Relaxed structures: Cmc21 Sr2Nb2O7(010) on P-4m2 InGaAs2(100) [zincblende (110)]

1 cell of Sr2Nb2O7(010) on 1 of InGaAs2(100), with [100] along [010]; the film is strained by +4.2% and +3.8% in the plane and −2.3% along its normal. The learned potential PET-MAD placed the film on the substrate, for up to three pairs of terminations. DFT then relaxed up to 6 Å on each side of the interface, with the rest of the substrate held and the rest of the film rigid, and the same atoms of each slab alone.

The strained slab of Cmc21 Sr2Nb2O7(010) alone (8 Nb, 28 O and 8 Sr atoms), relaxed in r2SCAN+rVV10:
44
Lattice="4.1287 0 0 0 5.929 0 0 0 38.4" pbc="T T F"
O 4.118 0.776 7.133
O 4.051 3.775 7.482
Sr 1.995 2.141 7.774
Nb 4 5.349 8.352
O 2.059 5.609 8.709
O 0.004 1.653 9.72
O 0.009 4.562 10.284
Nb 4.036 2.765 11.163
Sr 2.006 5.663 11.306
O 2.097 2.921 11.368
O 0.041 1.319 12.451
O 0.041 4.278 12.928
Sr 2.025 2.694 14.039
O 2.106 5.879 13.992
Nb 4.041 5.702 14.229
O 0.018 1.609 15.083
O 4.12 4.598 15.668
O 2.083 2.759 16.64
Nb 4.007 2.522 16.93
O 4.089 1.008 17.925
Sr 2.04 5.229 18.035
O 4.127 3.774 18.308
O 2.063 0.809 20.083
Sr 4.103 2.267 20.354
O 2.023 3.974 20.467
Nb 1.94 5.488 21.46
O 0.021 5.718 21.753
O 2.061 1.624 22.733
O 2.082 4.569 23.306
Nb 1.994 2.734 24.165
O 0.038 2.907 24.398
Sr 4.089 5.653 24.352
O 2.106 1.319 25.474
O 2.106 4.278 25.951
O 0.034 5.881 27.033
Sr 4.078 2.689 27.098
Nb 1.973 5.724 27.244
O 2.073 1.601 28.114
O 2.06 4.629 28.694
O 4.128 2.626 29.698
Nb 1.931 2.362 30.06
Sr 4.062 5.085 30.611
O 1.987 0.783 30.923
O 2.055 3.726 31.27

The interface (12 As, 6 Ga, 6 In, 8 Nb, 28 O and 8 Sr atoms), relaxed in r2SCAN+rVV10:
68
Lattice="4.1287 0 0 0 5.929 0 0 0 64" pbc="T T F"
As 2.058 4.101 7.561
In 4.123 5.509 8.199
As 0 1.605 9.807
Ga 2.066 2.978 9.761
As 2.065 4.307 11.876
In 0.001 5.923 11.899
As 0 1.602 13.948
Ga 2.064 2.965 13.948
In 0 0 16.013
As 2.064 4.327 16.013
As 0 1.602 18.077
Ga 2.064 2.965 18.077
In 0 0 20.141
As 2.064 4.327 20.141
As 0 1.602 22.206
Ga 2.064 2.965 22.206
In 0 0 24.27
As 2.064 4.327 24.27
As 4.126 1.6 26.326
Ga 2.062 2.964 26.334
In 4.122 0.011 28.395
As 2.058 4.333 28.401
Ga 2.061 2.729 30.276
As 4.12 1.445 30.555
O 2.084 3.606 32.178
Sr 4.072 5.129 32.77
O 2.006 0.758 32.965
Nb 1.931 2.387 33.66
O 0.039 2.696 33.97
O 2.105 4.555 34.913
O 2.116 1.602 35.552
Nb 2.011 5.68 36.348
Sr 4.111 2.676 36.561
O 0.078 5.845 36.567
O 2.147 4.266 37.668
O 2.147 1.296 38.145
O 0.083 2.898 39.209
Sr 0.002 5.642 39.255
Nb 2.017 2.72 39.446
O 2.123 4.556 40.299
O 2.097 1.616 40.885
O 0.06 5.707 41.857
Nb 1.984 5.47 42.147
O 2.065 3.956 43.141
Sr 0.017 2.247 43.251
O 2.103 0.792 43.525
O 0.04 3.757 45.3
Sr 2.08 5.215 45.571
O 0 0.992 45.684
Nb 4.045 2.506 46.676
O 2.126 2.737 46.97
O 0.037 4.571 47.949
O 0.058 1.587 48.523
Nb 4.1 5.681 49.381
Sr 2.065 2.671 49.568
O 2.143 5.855 49.615
O 0.082 4.266 50.691
O 0.082 1.296 51.167
O 2.139 2.9 52.25
Sr 2.054 5.637 52.315
Nb 4.078 2.743 52.461
O 0.05 4.549 53.33
O 0.036 1.647 53.91
O 2.105 5.573 54.914
Nb 4.036 5.31 55.276
Sr 2.038 2.104 55.827
O 4.092 3.73 56.14
O 0.032 0.744 56.487
